Relaxed structures: Pnma PdGe(101) on Fm-3m Cu(100)

2 cells of PdGe(101) on 10 of Cu(100), with [010] along [001]; the film is strained by +4.5% and +1.5% in the plane and −1.7% along its normal. The learned potential PET-MAD placed the film on the substrate, for up to three pairs of terminations. DFT then relaxed up to 6 Å on each side of the interface, with the rest of the substrate held and the rest of the film rigid, and the same atoms of each slab alone.

The interface (70 Cu, 24 Ge and 24 Pd atoms), relaxed in r2SCAN+rVV10:
118
Lattice="2.5239 2.5239 0 -12.6197 12.6197 0 0 0 38.4" pbc="T T F"
Cu 0 2.523 7.455
Cu 2.524 2.523 7.455
Cu -2.524 5.047 7.455
Cu 0 5.047 7.455
Cu -5.048 7.571 7.455
Cu -2.524 7.571 7.455
Cu -7.572 10.095 7.455
Cu -5.048 10.095 7.455
Cu -10.096 12.618 7.455
Cu -7.572 12.618 7.455
Cu 1.261 1.261 9.173
Cu -1.263 3.784 9.173
Cu 1.261 3.784 9.173
Cu -3.787 6.308 9.173
Cu -1.263 6.308 9.173
Cu -6.311 8.832 9.173
Cu -3.787 8.832 9.173
Cu -8.834 11.356 9.173
Cu -6.311 11.356 9.173
Cu -8.834 13.88 9.173
Cu 0.001 0.001 10.951
Cu -2.523 2.525 10.951
Cu 0.001 2.525 10.951
Cu -5.047 5.049 10.951
Cu -2.523 5.049 10.951
Cu -7.571 7.573 10.951
Cu -5.047 7.573 10.951
Cu -10.095 10.097 10.951
Cu -7.571 10.097 10.951
Cu -10.095 12.62 10.951
Cu -1.262 1.262 12.705
Cu 1.262 1.262 12.705
Cu -3.786 3.786 12.705
Cu -1.262 3.786 12.705
Cu -6.31 6.31 12.705
Cu -3.786 6.31 12.705
Cu -8.834 8.834 12.705
Cu -6.31 8.834 12.705
Cu -11.358 11.358 12.705
Cu -8.834 11.358 12.705
Cu -0.014 2.51 14.472
Cu 2.516 2.516 14.472
Cu -2.548 5.029 14.479
Cu -0.02 5.031 14.482
Cu -7.558 7.583 14.472
Cu -5.04 7.578 14.473
Cu -2.534 7.565 14.483
Cu -10.076 10.115 14.476
Cu -7.554 10.111 14.481
Cu -10.089 12.627 14.481
Cu 1.23 3.748 16.247
Cu -6.276 8.862 16.248
Cu -8.785 11.396 16.249
Cu 1.24 1.252 16.256
Cu -1.301 3.737 16.257
Cu -6.302 6.331 16.259
Cu -3.809 6.305 16.264
Cu -1.31 6.263 16.254
Cu -8.785 8.865 16.257
Cu -11.352 11.376 16.254
Cu -0.086 2.442 18.046
Cu -2.608 4.942 18.024
Cu -5.031 7.599 18.044
Cu -9.993 10.169 18.017
Cu -10.125 12.665 18.027
Cu -10.112 15.117 18.048
Cu -0.062 4.931 18.07
Cu -2.575 7.607 18.05
Cu -7.498 7.652 18.056
Cu -7.458 10.147 18.077
Ge -1.516 6.231 19.713
Ge -8.775 11.603 19.696
Ge 1.12 3.421 19.894
Ge -5.95 8.966 19.919
Pd -1.465 3.566 20.216
Pd -8.639 9.029 20.221
Pd -3.862 7.529 20.424
Pd -10.144 13.904 20.423
Pd -0.121 1.441 21.94
Pd -6.57 7.618 21.919
Pd -2.048 5.811 22.055
Ge -4.687 5.885 22.102
Pd -8.408 12.071 22.051
Ge -11.006 12.182 22.095
Ge -1.961 3.253 22.68
Ge -8.371 9.461 22.689
Ge 0.863 2.969 23.658
Ge -5.568 9.156 23.654
Ge -2.875 6.555 24.352
Ge -9.153 12.895 24.351
Pd -0.991 4.767 24.501
Pd -5.496 6.62 24.491
Pd -7.364 11.013 24.5
Pd -11.74 12.987 24.494
Pd 0.784 2.925 26.12
Pd -3.612 4.801 26.082
Pd -5.526 9.235 26.12
Pd -9.922 11.111 26.082
Ge -1.791 2.977 26.257
Ge -8.101 9.287 26.257
Ge -5.465 6.651 26.937
Ge -11.775 12.961 26.937
Ge -2.615 6.326 27.842
Ge -8.925 12.636 27.842
Ge 0.038 3.677 28.545
Ge -6.271 9.987 28.545
Pd -2.596 3.788 28.575
Pd -8.906 10.098 28.575
Pd -4.428 8.141 28.682
Pd -10.738 14.451 28.682
Pd -0.729 1.919 30.076
Pd -7.039 8.228 30.076
Pd -2.581 6.286 30.243
Pd -8.891 12.596 30.243
Ge -5.183 6.365 30.446
Ge -11.492 12.675 30.446
Ge -2.506 3.681 31.017
Ge -8.816 9.991 31.017

The strained slab of Pnma PdGe(101) alone (24 Ge and 24 Pd atoms), relaxed in r2SCAN+rVV10:
48
Lattice="2.5239 2.5239 0 -12.6197 12.6197 0 0 0 25.6" pbc="T T F"
Ge -3.76 4.936 7.227
Ge -10.072 11.244 7.227
Ge 0.561 3.136 7.489
Ge -5.751 9.446 7.489
Pd -1.975 3.148 7.751
Pd -8.286 9.458 7.751
Pd -3.905 7.6 7.855
Pd -10.212 13.91 7.854
Pd -0.198 1.372 9.261
Pd -2.09 5.785 9.254
Pd -6.511 7.681 9.261
Pd -8.398 12.097 9.254
Ge -4.723 5.893 9.538
Ge -11.03 12.204 9.539
Ge -2.05 3.223 10.121
Ge -8.361 9.533 10.122
Ge 0.782 2.915 11.017
Ge -5.529 9.224 11.017
Ge -2.864 6.561 11.683
Ge -9.174 12.871 11.683
Pd -1.053 4.75 11.86
Pd -5.481 6.654 11.873
Pd -7.363 11.059 11.861
Pd -11.792 12.963 11.873
Pd -3.633 4.806 13.449
Pd -9.943 11.116 13.449
Pd 0.763 2.93 13.486
Pd -5.546 9.24 13.486
Ge -1.812 2.982 13.623
Ge -8.121 9.292 13.623
Ge -5.486 6.656 14.304
Ge -11.796 12.966 14.304
Ge -2.635 6.331 15.209
Ge -8.945 12.641 15.209
Ge 0.018 3.682 15.912
Pd -2.616 3.793 15.941
Ge -6.292 9.992 15.912
Pd -8.926 10.103 15.941
Pd -4.449 8.146 16.048
Pd -10.759 14.456 16.048
Pd -0.749 1.924 17.442
Pd -7.059 8.234 17.442
Pd -2.602 6.291 17.61
Pd -8.911 12.601 17.61
Ge -5.203 6.37 17.812
Ge -11.513 12.68 17.812
Ge -2.527 3.686 18.384
Ge -8.837 9.996 18.384

The interface (70 Cu, 24 Ge and 24 Pd atoms), relaxed in r2SCAN+rVV10:
118
Lattice="2.5239 2.5239 0 -12.6197 12.6197 0 0 0 38.4" pbc="T T F"
Cu 0 2.523 7.655
Cu 2.524 2.523 7.655
Cu -2.524 5.047 7.655
Cu 0 5.047 7.655
Cu -5.048 7.571 7.655
Cu -2.524 7.571 7.655
Cu -7.572 10.095 7.655
Cu -5.048 10.095 7.655
Cu -10.096 12.618 7.655
Cu -7.572 12.618 7.655
Cu 1.261 1.261 9.373
Cu -1.263 3.784 9.373
Cu 1.261 3.784 9.373
Cu -3.787 6.308 9.373
Cu -1.263 6.308 9.373
Cu -6.311 8.832 9.373
Cu -3.787 8.832 9.373
Cu -8.834 11.356 9.373
Cu -6.311 11.356 9.373
Cu -8.834 13.88 9.373
Cu 0.001 0.001 11.151
Cu -2.523 2.525 11.151
Cu 0.001 2.525 11.151
Cu -5.047 5.049 11.151
Cu -2.523 5.049 11.151
Cu -7.571 7.573 11.151
Cu -5.047 7.573 11.151
Cu -10.095 10.097 11.151
Cu -7.571 10.097 11.151
Cu -10.095 12.62 11.151
Cu -1.262 1.262 12.905
Cu 1.262 1.262 12.905
Cu -3.786 3.786 12.905
Cu -1.262 3.786 12.905
Cu -6.31 6.31 12.905
Cu -3.786 6.31 12.905
Cu -8.834 8.834 12.905
Cu -6.31 8.834 12.905
Cu -11.358 11.358 12.905
Cu -8.834 11.358 12.905
Cu -5.055 7.579 14.646
Cu -2.512 7.559 14.64
Cu -2.525 2.525 14.653
Cu 0.007 2.516 14.665
Cu -2.513 5.037 14.656
Cu -7.591 7.591 14.679
Cu -10.093 10.093 14.712
Cu -7.59 10.114 14.701
Cu -12.607 12.606 14.698
Cu -10.083 12.606 14.711
Cu -1.278 3.801 16.413
Cu 1.24 3.807 16.422
Cu -3.753 6.276 16.369
Cu -6.321 8.844 16.445
Cu -3.774 8.82 16.364
Cu 1.256 1.267 16.478
Cu -1.258 6.304 16.454
Cu -6.311 11.358 16.513
Cu -8.817 13.864 16.502
Cu -8.819 11.342 16.563
Cu -4.992 7.514 18.026
Cu -0.09 2.612 18.183
Cu 2.444 2.602 18.197
Cu -2.521 5.043 18.206
Cu -2.54 7.586 18.214
Cu -4.964 10.009 18.236
Cu -0.006 5.052 18.25
Cu -7.5 10.023 18.343
Cu -10.102 12.625 18.309
Cu -7.553 12.6 18.396
Ge -11.495 11.494 20.017
Pd 0.994 1.526 20.144
Pd -1.286 6.331 20.149
Ge -3.94 6.46 20.061
Ge -8.658 8.659 20.101
Pd -5.843 8.361 20.196
Ge -1.154 3.674 20.336
Pd -8.693 11.217 20.513
Ge 1.666 3.376 21.719
Ge -4.693 9.734 21.856
Ge -2.029 7.069 22.386
Ge -8.351 13.389 22.379
Pd -0.146 5.187 22.469
Pd -4.637 7.154 22.542
Pd -6.562 11.603 22.597
Pd -10.937 13.451 22.675
Pd -2.836 5.351 24.117
Pd -9.143 11.658 24.134
Pd 1.546 3.494 24.211
Ge -1.033 3.55 24.266
Pd -4.743 9.784 24.264
Ge -7.344 9.861 24.297
Ge -4.7 7.219 25.008
Ge -11.01 13.528 25.008
Ge -1.844 6.882 25.906
Ge -8.154 13.192 25.906
Ge 0.79 4.251 26.601
Ge -5.52 10.561 26.601
Pd -1.811 4.329 26.701
Pd -8.121 10.639 26.701
Pd -3.705 8.749 26.759
Pd -10.015 15.059 26.759
Pd 0.01 2.511 28.31
Pd -1.901 6.94 28.32
Pd -6.3 8.821 28.31
Pd -8.211 13.25 28.32
Ge -4.432 6.948 28.519
Ge -10.742 13.258 28.519
Ge -1.763 4.284 29.165
Ge -8.072 10.593 29.165
Ge 1.027 4.013 30.257
Ge -5.283 10.323 30.257
Pd 1.134 1.384 30.695
Pd -0.801 5.848 30.713
Pd -5.176 7.694 30.695
Pd -7.111 12.158 30.713
Ge -2.62 7.665 30.812
Ge -8.93 13.975 30.812

The strained slab of Pnma PdGe(101) alone (24 Ge and 24 Pd atoms), relaxed in r2SCAN+rVV10:
48
Lattice="2.5239 2.5239 0 -12.6197 12.6197 0 0 0 24" pbc="T T F"
Pd 0.613 1.9 6.73
Ge -3.881 6.395 6.703
Pd -1.332 6.369 6.714
Pd -5.696 8.21 6.73
Ge -10.191 12.704 6.703
Pd -7.642 12.679 6.714
Ge -1.229 3.742 7.189
Ge -7.539 10.052 7.189
Ge 1.542 3.495 8.267
Ge -4.768 9.806 8.267
Ge -2.075 7.111 8.928
Ge -8.385 13.421 8.928
Pd -0.237 5.273 9.132
Pd -4.621 7.133 9.142
Pd -6.547 11.584 9.132
Pd -10.931 13.444 9.142
Pd 1.612 3.425 10.737
Pd -2.816 5.328 10.697
Pd -4.698 9.735 10.737
Pd -9.126 11.638 10.697
Ge -0.996 3.509 10.864
Ge -7.305 9.818 10.865
Ge -4.671 7.185 11.548
Ge -10.98 13.495 11.548
Ge -1.814 6.849 12.445
Ge -8.124 13.159 12.445
Ge 0.82 4.218 13.141
Ge -5.49 10.527 13.141
Pd -1.781 4.296 13.24
Pd -8.091 10.606 13.24
Pd -3.675 8.715 13.298
Pd -9.985 15.025 13.298
Pd 0.04 2.477 14.85
Pd -6.27 8.787 14.85
Pd -1.871 6.907 14.86
Pd -8.181 13.217 14.86
Ge -4.402 6.914 15.058
Ge -10.712 13.224 15.058
Ge -1.733 4.25 15.704
Ge -8.043 10.56 15.704
Ge 1.057 3.979 16.797
Ge -5.253 10.289 16.797
Pd 1.164 1.351 17.235
Pd -5.146 7.66 17.235
Pd -0.771 5.814 17.253
Pd -7.081 12.124 17.253
Ge -2.591 7.632 17.352
Ge -8.9 13.941 17.352
